Relaxed structures: amorphous Hf39Zr39Ti22 oxide

A learned potential made each cell by melting and quenching, and DFT then relaxed it at 0 K.

A cell of the glass, with its volume free (Hf13O66Ti7Zr13), relaxed in r2SCAN+rVV10:
99
Lattice="10.6327 0 0 0 10.6327 0 0 0 10.6327" pbc="T T T"
O 4.847 2.81 0.116
O 8.11 2.763 0.107
Hf 0.602 9.639 0.086
Ti 3 7.174 0.17
O 10.138 7.873 0.447
O 8.93 10.253 0.407
O 2.108 2.848 0.598
Ti 6.417 6.677 0.789
Hf 3.659 4.34 0.902
O 2.28 8.557 1.14
O 6.435 0.499 1.214
Ti 9.301 3.934 1.161
O 7.834 5.644 1.24
O 7.663 8.205 1.153
O 3.685 0.496 1.383
Zr 6.498 2.692 1.352
O 10.369 5.452 1.397
O 10.359 2.619 1.761
O 2.995 6.131 2.004
Ti 7.754 9.992 1.967
O 5.492 4.35 2.104
O 0.531 9.967 2.1
O 5.587 7.034 2.312
Zr 9.367 7.023 2.279
Ti 1.379 2.727 2.516
O 8.056 3.556 2.63
Hf 4.944 0.117 2.814
O 3.157 3.528 2.811
O 8.433 0.821 3.007
Hf 1.886 8.586 3.103
O 5.998 1.954 3.246
O 9.062 8.989 3.213
O 6.521 9.521 3.351
O 1.393 1.273 3.544
O 0.542 7.073 3.482
Hf 6.268 5.666 3.643
O 3.775 9.248 3.591
O 0.861 4.066 3.732
Hf 10.211 0.129 3.781
Zr 2.454 5.412 3.794
O 8.091 6.653 3.806
Hf 7.887 2.32 4.305
O 4.102 1.058 4.391
Zr 4.625 3.036 4.505
O 4.348 5.106 4.472
O 1.169 9.7 4.635
O 9.832 2.068 4.796
O 2.659 7.331 4.761
O 6.606 3.937 4.882
Hf 7.777 8.479 4.904
O 6.031 7.139 5.056
Hf 2.359 0.609 5.348
Zr 4.478 8.363 5.367
O 2.428 2.678 5.534
O 9.302 9.969 5.533
O 10.03 5.576 5.567
Zr 0.122 3.676 5.773
O 6.896 1.551 5.914
O 1.922 5.15 5.968
Zr 0.9 6.954 6.042
O 6.28 9.409 6.069
O 3.592 10.003 6.418
O 8.605 7.629 6.529
O 4.736 2.992 6.575
O 8.715 3.781 6.703
O 1.108 0.629 6.914
Zr 6.734 3.392 7.097
O 1.211 8.623 7.099
O 4.021 7.598 7.19
Ti 10.278 10.252 7.16
Hf 2.884 3.703 7.281
Zr 8.832 5.854 7.322
Zr 6.165 0.229 7.46
O 9.261 1.046 7.657
O 0.824 3.392 7.687
O 6.762 5.371 7.703
O 0.279 6.129 7.849
O 3.977 4.99 8.244
Hf 2.88 9.118 8.235
O 6.828 1.968 8.519
Zr 5.146 6.508 8.514
O 4.575 0.077 8.716
O 7.4 10.023 8.816
O 2.757 2.437 8.86
O 10.019 9.463 8.902
O 8.935 6.572 9.254
Zr 8.591 1.063 9.497
Ti 0.924 2.776 9.568
O 6.592 7.471 9.648
O 1.579 7.834 9.583
O 4.053 8.093 9.62
O 2.189 10.41 9.687
Hf 8.373 8.468 9.817
Zr 0.261 6.195 9.897
O 0.046 1.277 9.972
O 10.323 4.082 9.973
Hf 3.678 1.153 10.151
O 2.205 5.468 10.373
O 4.797 5.885 10.594

A cell of the glass, with its volume free (Hf13O68Ti8Zr13), relaxed in r2SCAN+rVV10:
102
Lattice="10.7244 0 0 0 10.7244 0 0 0 10.7244" pbc="T T T"
O 7.623 5.696 0.025
Hf 9.265 2.465 0.082
O 8.166 0.717 0.18
O 3.612 6.41 0.224
O 2.295 10.499 0.249
Zr 4.435 0.343 0.549
O 9.941 4.423 0.503
Zr 5.449 5.618 0.673
O 10.604 9.917 0.746
O 6.096 7.574 1.059
O 7.81 3.176 1.387
O 1.398 7.899 1.354
O 8.464 8.97 1.454
Ti 8.534 4.959 1.607
Ti 10.213 8.114 1.578
Hf 1.066 0.523 1.658
O 5.185 1.802 1.695
O 3.722 9.222 1.834
O 6.127 10.255 1.814
Hf 2.344 4.089 1.935
O 4.294 4.274 1.975
Zr 8.042 0.114 2.1
O 9.899 1.471 2.132
O 2.408 1.968 2.334
O 6.577 5.179 2.348
O 9.06 6.674 2.309
Ti 5.465 8.605 2.374
Hf 6.064 3.191 2.681
O 2.063 5.843 3.003
Zr 2.37 7.985 3.152
O 4.347 7.369 3.332
O 9.119 4.475 3.356
O 1.356 10.133 3.356
O 7.643 1.928 3.597
O 0.933 3.537 3.578
O 10.613 8.142 3.582
Hf 9.725 2.666 3.823
O 6.604 8.357 3.877
O 8.802 10.169 4.118
Zr 2.047 1.741 4.386
Hf 9.163 6.401 4.359
Ti 10.557 9.797 4.628
O 5.465 3.167 4.681
O 0.182 1.134 4.789
Hf 5.705 6.606 4.759
O 3.406 0.454 4.87
O 7.403 5.708 4.916
Zr 1.786 5.297 4.999
O 4.121 5.461 5.15
O 2.131 7.472 5.121
O 6.129 0.348 5.186
O 10.642 5.563 5.329
Hf 6.938 2.165 5.546
O 2.488 3.301 5.586
Hf 7.209 9.345 5.635
O 8.927 2.839 5.67
O 8.741 7.892 5.778
O 0.33 9.26 6.316
O 5.931 7.777 6.372
Hf 4.452 0.208 6.482
Zr 4.121 4.062 6.565
O 8.521 10.071 6.969
O 2.457 5.686 7.103
O 3.573 9.262 7.091
O 5.999 4.354 7.232
Zr 2.014 7.83 7.155
O 4.649 2.023 7.281
O 6.072 10.099 7.42
O 7.474 1.818 7.474
Ti 9.493 8.397 7.458
O 8.955 4.904 7.647
Hf 9.294 2.934 7.666
O 0.097 7.101 7.681
O 1.591 1.212 8.34
Zr 5.241 8.414 8.379
O 3.278 3.792 8.509
Zr 7.145 5.143 8.65
O 8.452 7.064 8.588
O 0.308 3.729 8.66
O 3.446 7.306 8.678
Hf 7.717 0.188 8.778
O 9.602 1.298 8.898
O 1.512 8.989 8.966
O 9.457 9.451 9.079
Ti 4.927 2.527 9.188
Zr 10.2 5.798 9.181
Ti 1.767 2.678 9.33
O 5.94 6.705 9.283
O 8.178 3.394 9.376
Ti 2.846 5.534 9.352
O 6.874 9.198 9.51
Zr 0.418 10.596 9.484
O 5.846 1.051 9.694
O 1.351 6.356 9.705
O 5.567 4.115 9.974
O 4.365 9.382 9.974
O 3.54 1.915 10.162
Zr 7.824 7.808 10.507
Hf 2.697 8.352 10.492
O 0.615 1.801 10.711
O 2.144 4.152 10.723
O 9.873 7.234 10.713

A cell of the glass, with its volume free (Hf13O66Ti7Zr13), relaxed in r2SCAN+rVV10:
99
Lattice="10.6036 0 0 0 10.6036 0 0 0 10.6036" pbc="T T T"
O 9.929 0.195 0.03
O 4.077 4.757 0.012
O 6.07 9.809 0.069
O 5.051 1.734 0.278
O 10.52 4.453 0.488
O 5.742 6.535 0.538
Hf 4.245 9.36 0.58
Hf 8.063 10.206 0.799
O 2.915 0.256 0.92
Hf 6.784 2.622 1.057
O 8.846 2.646 1.055
Ti 3.906 6.215 1.312
Hf 0.937 10.353 1.292
O 2.171 6.05 1.51
Hf 7.548 6.639 1.51
O 0.654 1.846 1.639
O 0.836 8.477 1.611
Hf 3.523 2.142 1.654
O 7.772 8.528 1.768
O 7.032 0.85 2.082
O 7.368 4.451 2.135
O 9.409 6.243 2.177
Zr 9.531 4.18 2.321
O 4.479 8.211 2.28
O 5.341 2.996 2.519
O 9.581 10.452 2.495
Zr 0.769 6.843 2.698
O 4.437 5.388 2.88
O 4.189 0.742 3.1
O 1.485 0.234 3.329
O 2.628 2.915 3.257
O 6.609 6.56 3.416
O 0.538 4.846 3.455
Ti 5.905 4.609 3.626
Ti 10.393 0.902 3.67
O 9.507 2.608 3.7
Ti 5.565 8.006 3.787
Zr 6.058 0.884 3.895
O 6.612 9.464 4.116
O 1.84 7.38 4.215
O 8.254 4.618 4.704
O 9.937 7.731 4.75
O 8.095 0.796 4.762
Zr 2.886 1.089 4.77
O 6.411 2.761 4.802
Hf 1.862 4.084 4.768
Ti 8.261 2.709 5.07
Hf 8.546 9.355 5.139
O 2.949 9.623 5.123
O 10.428 10.253 5.12
O 1.012 2.187 5.306
O 5.399 4.93 5.391
Hf 1.183 8.763 5.437
O 4.865 7.919 5.454
O 3.493 2.91 5.623
O 4.892 0.72 5.673
O 2.716 5.512 5.819
Zr 9.174 6.071 5.752
O 7.673 7.63 5.912
O 0.141 4.631 6.168
Zr 4.322 6.246 6.55
O 8.892 2.44 6.731
Zr 5.161 2.967 6.689
Zr 4.168 9.635 6.843
O 2.547 0.442 7.004
Zr 0.253 2.83 7.116
O 8.841 9.599 7.104
O 0.802 8.607 7.402
O 6.861 4.224 7.542
O 3.291 7.846 7.506
O 6.662 1.718 7.564
O 9.056 6.368 7.722
O 6.071 9.632 7.708
Zr 7.448 8.133 7.93
O 2.039 3.127 7.971
O 4.292 4.679 8.067
O 5.903 6.821 8.085
O 4.332 1.969 8.355
Ti 7.769 2.954 8.379
O 0.338 1.275 8.632
O 9.633 3.65 8.827
Zr 10.136 9.706 8.774
Hf 2.519 1.043 8.879
Hf 5.79 0.678 9.136
O 1.62 5.639 9.102
Zr 1.942 7.779 9.068
O 3.968 10.139 9.099
Ti 2.786 4.234 9.243
Zr 5.865 5.367 9.475
Hf 9.902 5.733 9.503
O 10.578 7.628 9.629
O 8.358 9.055 9.553
O 1.49 9.794 9.707
O 7.574 1.281 9.946
O 6.825 3.678 9.929
O 8.053 6.064 10.175
O 2.273 2.677 10.383
Hf 10.474 2.425 10.517
O 3.454 7.694 10.455

A cell of the glass, with its volume free (Hf13O66Ti7Zr13), relaxed in r2SCAN+rVV10:
99
Lattice="10.4766 0 0 0 10.4766 0 0 0 10.4766" pbc="T T T"
O 0.488 5.257 0.084
O 1.574 10.128 0.059
O 8.457 5.141 0.231
O 6.155 7.569 0.23
O 2.655 3.848 0.418
O 4.355 5.584 0.415
O 8.444 2.527 0.474
O 5.557 10.234 0.488
Hf 2.277 6.108 0.636
O 9.369 10.284 0.641
O 3.66 7.83 0.811
Hf 3.461 9.947 0.857
O 0.746 7.596 0.956
Zr 7.427 9.025 1.076
O 5.477 2.586 1.272
Hf 7.112 3.886 1.279
Ti 0.595 9.394 1.36
O 0.144 2.792 1.532
Zr 9.855 6.144 1.591
Ti 5.166 6.801 1.75
O 8.644 7.747 2.025
O 2.864 1.278 2.055
Hf 9.148 1.366 2.112
O 7.307 0.317 2.207
Zr 2.019 3.076 2.203
O 6.363 5.531 2.307
Ti 5.629 1.114 2.419
O 1.372 5.373 2.378
O 2.205 9.224 2.362
O 0.245 0.203 2.723
O 6.227 8.102 2.764
O 7.962 2.931 2.896
O 4.509 10.12 2.875
O 8.944 5.34 3.104
O 3.873 6.9 3.289
O 3.003 4.079 3.677
Hf 2.128 0.151 3.802
Zr 7.67 6.67 3.907
O 0.749 7.39 3.9
O 5.845 1.963 4.014
O 1.14 2.226 4.073
Hf 2.199 6.018 4.122
Zr 4.868 8.544 4.331
O 8.672 0.969 4.394
Ti 7.437 3.014 4.634
O 8.388 8.667 4.633
O 6.82 4.687 4.822
O 3.357 1.403 4.873
O 6.012 7.064 5.25
O 3.084 9.132 5.163
O 0.599 10.124 5.235
O 5.865 10.061 5.272
Zr 10.337 8.159 5.445
Hf 10.317 1.568 5.488
Zr 2.635 3.269 5.504
O 9.087 6.444 5.544
O 9.125 3.293 5.588
O 1.074 4.845 5.614
O 3.387 5.442 5.798
Hf 7.807 10.163 5.81
Hf 4.993 1.409 5.987
O 4.652 3.37 6.029
O 7.029 1.756 6.188
Zr 5.393 5.415 6.423
O 1.356 2.039 6.697
Zr 9.695 4.889 6.691
O 1.351 7.409 6.733
O 9.119 0.999 7.157
O 4.081 7.416 7.249
Hf 2.778 8.917 7.212
O 9.1 8.973 7.15
O 3.763 0.359 7.329
O 6.9 4.27 7.343
Zr 2.274 5.596 7.59
O 6.572 9.35 7.662
Ti 7.519 2.258 7.947
O 1.14 9.994 8.023
O 0.594 4.639 8.142
O 8.832 6.296 8.145
Ti 7.829 7.96 8.112
O 5.584 2.063 8.196
O 2.875 3.248 8.188
O 4.315 5.165 8.336
O 6.389 6.627 8.254
Hf 2.13 1.353 8.486
O 8.791 3.591 8.455
Ti 7.501 5.14 8.881
Zr 9.692 10.393 8.88
Zr 5.449 0.156 8.966
O 7.587 0.824 9.089
O 2.45 6.759 9.224
O 3.939 9.137 9.155
O 0.284 1.696 9.311
Hf 4.577 7.129 9.312
O 8.396 8.675 9.635
Hf 4.291 3.475 9.699
O 3.709 1.316 9.859
O 6.277 4.115 9.872
Zr 10.122 3.521 10.065

A cell of the glass, with its volume free (Hf13O68Ti8Zr13), relaxed in r2SCAN+rVV10:
102
Lattice="10.665 0 0 0 10.665 0 0 0 10.665" pbc="T T T"
O 7.902 6.623 0.008
O 0.893 3.514 0.288
Zr 5.112 8.829 0.312
O 3.072 1.57 0.433
Ti 2.053 10.492 0.371
O 9.611 8.217 0.743
Zr 4.751 2.576 0.948
O 6.139 4.256 1.05
Zr 2.192 5 1.028
O 8.885 4.61 1.105
O 0.293 6.085 1.183
O 1.565 8.631 1.384
O 6.133 1.099 1.5
O 0.797 0.345 1.563
O 8.766 1.798 1.607
Ti 9.097 6.529 1.614
O 3.754 9.881 1.571
O 4.639 7.16 1.769
Zr 10.185 3.353 1.882
O 3.839 4.222 2.033
O 6.26 9.236 2.141
O 7.374 6.609 2.604
Zr 5.625 5.524 2.664
O 2.323 6.273 2.721
Zr 3.082 8.156 2.673
Zr 0.017 9.472 2.686
O 1.273 3.985 2.805
Hf 5.158 0.16 3.043
O 8.678 10.116 2.988
O 4.157 1.972 3.145
O 9.621 7.628 3.185
Ti 8.363 1.217 3.403
O 9.662 5.115 3.352
Hf 7.403 8.393 3.627
O 9.622 2.603 3.814
O 6.663 1.621 3.931
Hf 2.994 3.663 3.871
Hf 0.646 6.216 3.874
O 6.715 4.213 4.025
O 1.317 8.232 3.97
O 3.743 9.574 4.054
O 4.292 5.371 4.202
O 0.522 10.607 4.356
O 5.729 7.593 4.612
O 6.22 10.004 4.655
O 1.86 2.299 4.944
Hf 8.551 4.427 4.884
O 1.979 5.126 5.164
O 8.768 0.907 5.317
Ti 5.913 2.758 5.28
O 8.33 8.738 5.426
O 4.17 3.377 5.647
Ti 4.88 8.922 5.612
Hf 1.791 9.517 5.589
Zr 0 1.721 5.673
O 10.593 6.382 5.822
O 3.254 7.783 5.801
Ti 3.734 6.021 5.866
O 8.04 6.04 5.917
O 9.981 3.686 6.211
O 5.449 1.358 6.382
O 7.295 3.357 6.374
O 3.524 10.353 6.356
Zr 7.459 10.453 6.402
Zr 3.141 1.71 6.508
O 1.258 0.525 6.826
Hf 9.321 7.701 6.806
O 0.404 8.848 6.805
O 5.217 6.074 6.959
Hf 0.886 4.959 7.087
O 5.797 9.454 7.184
O 2.817 5.634 7.495
Ti 7.016 5.704 7.474
O 1.654 3.119 7.587
O 9.842 1.555 7.698
O 8.706 9.611 7.723
Ti 8.421 2.651 7.932
O 7.296 1.137 8.07
O 7.651 7.261 8.092
O 8.386 4.64 8.314
O 3.651 1.734 8.419
Hf 10.649 10.274 8.472
Hf 5.214 0.449 8.562
O 0.464 5.809 8.772
O 10.004 8.052 8.843
O 5.98 4.836 8.967
Zr 4.167 5.786 9.044
Hf 2.083 2.59 9.525
O 1.071 0.921 9.649
O 1.393 9.248 9.637
O 5.145 7.359 9.673
O 4.043 10.001 9.709
O 8.349 2.734 9.825
Zr 8.283 8.527 9.757
O 5.789 1.87 9.927
O 6.656 9.871 10.015
O 9.18 10.466 10.062
O 3.483 4.071 10.154
Zr 0.727 7.389 10.204
Hf 7.548 4.636 10.258
O 2.603 6.514 10.365
Hf 7.642 1.024 10.656

A cell of the glass, with its volume free (Hf13O66Ti7Zr13), relaxed in r2SCAN+rVV10:
99
Lattice="10.6054 0 0 0 10.6054 0 0 0 10.6054" pbc="T T T"
O 2.484 5.094 0.023
Ti 3.326 9.372 0.011
O 0.826 1.618 0.135
O 5.899 3.972 0.075
O 10.347 3.811 0.291
Zr 7.01 0.113 0.535
O 5.308 9.511 0.484
O 9.039 10.332 0.482
O 4.132 7.577 0.627
O 8.039 2.025 0.744
O 3.374 2.745 0.832
O 9.805 6.645 0.933
Zr 10.323 8.697 0.888
Zr 1.467 3.537 1.131
O 8.084 4.717 1.443
Hf 2.515 6.608 1.389
Hf 9.886 1.345 1.498
O 5.692 1.571 1.453
Ti 6.9 3.316 1.465
O 6.749 7.213 1.485
O 3.069 10.264 1.496
O 0.485 10.35 1.991
O 1.358 7.961 2.252
Hf 5.324 8.339 2.288
O 6.857 9.836 2.347
Ti 4.335 2.225 2.383
O 1.802 5.037 2.492
O 9.111 8.408 2.508
Zr 8.439 6.412 2.6
O 0.284 2.747 2.692
O 5.271 3.782 2.785
O 4.045 6.584 2.824
O 8.931 0.615 3.16
Hf 1.985 9.719 3.165
O 7.509 2.84 3.439
O 2.749 3.162 3.702
O 10.022 5.498 3.692
O 3.987 9.248 3.656
O 4.406 1.138 3.924
Hf 8.18 9.397 4.024
O 6.892 5.573 4.113
Hf 0.74 4.036 4.243
Zr 3.632 5.232 4.208
O 6.271 8.422 4.244
Ti 6.417 3.871 4.496
O 1.853 0.541 4.663
O 8.659 7.406 4.656
O 1.106 8.652 4.723
O 1.87 5.901 4.816
Ti 5.183 10.118 4.829
O 6.889 0.245 4.892
Zr 8.504 1.564 4.852
Zr 0.056 6.95 5.121
O 9.956 2.878 5.307
O 4.724 3.697 5.3
Hf 3.224 2.063 5.403
O 9.555 10.404 5.487
O 4.675 6.405 5.667
Hf 6.811 7.11 5.786
O 7.327 2.963 6.036
O 1.969 3.591 6.05
Hf 0.885 10.052 6.203
O 10.566 5.195 6.304
O 4.61 9.152 6.305
O 4.883 1.104 6.402
O 7.678 8.775 6.526
O 7.714 5.484 6.685
Zr 9.092 3.923 6.933
O 10.376 8.162 6.879
O 2.327 0.937 7.04
Zr 3.936 7.272 7.35
O 2.254 8.782 7.392
Ti 6.254 1.763 7.6
Ti 1.389 4.428 7.637
O 7.894 0.928 7.666
O 2.289 6.107 7.733
O 6.041 7.154 7.711
Zr 3.948 10.417 7.836
O 10.59 0.102 7.995
O 0.077 3.068 7.99
Hf 8.707 9.621 7.961
O 5.432 3.383 8.169
Zr 6.549 5.133 8.371
Hf 0.835 7.566 8.533
O 2.488 3.216 8.674
Hf 1.195 1.494 8.817
O 8.222 3.973 8.779
O 0.04 5.705 8.824
O 5.472 0.776 8.891
O 4.346 8.672 8.909
O 4.664 5.844 9.106
O 9.879 8.478 9.417
O 7.267 9.282 9.442
O 2.716 0.122 9.462
O 7.471 6.303 9.721
Zr 4.065 3.986 9.824
Zr 6.003 7.746 9.93
Hf 9.218 5.226 10.22
O 1.756 8.123 10.348
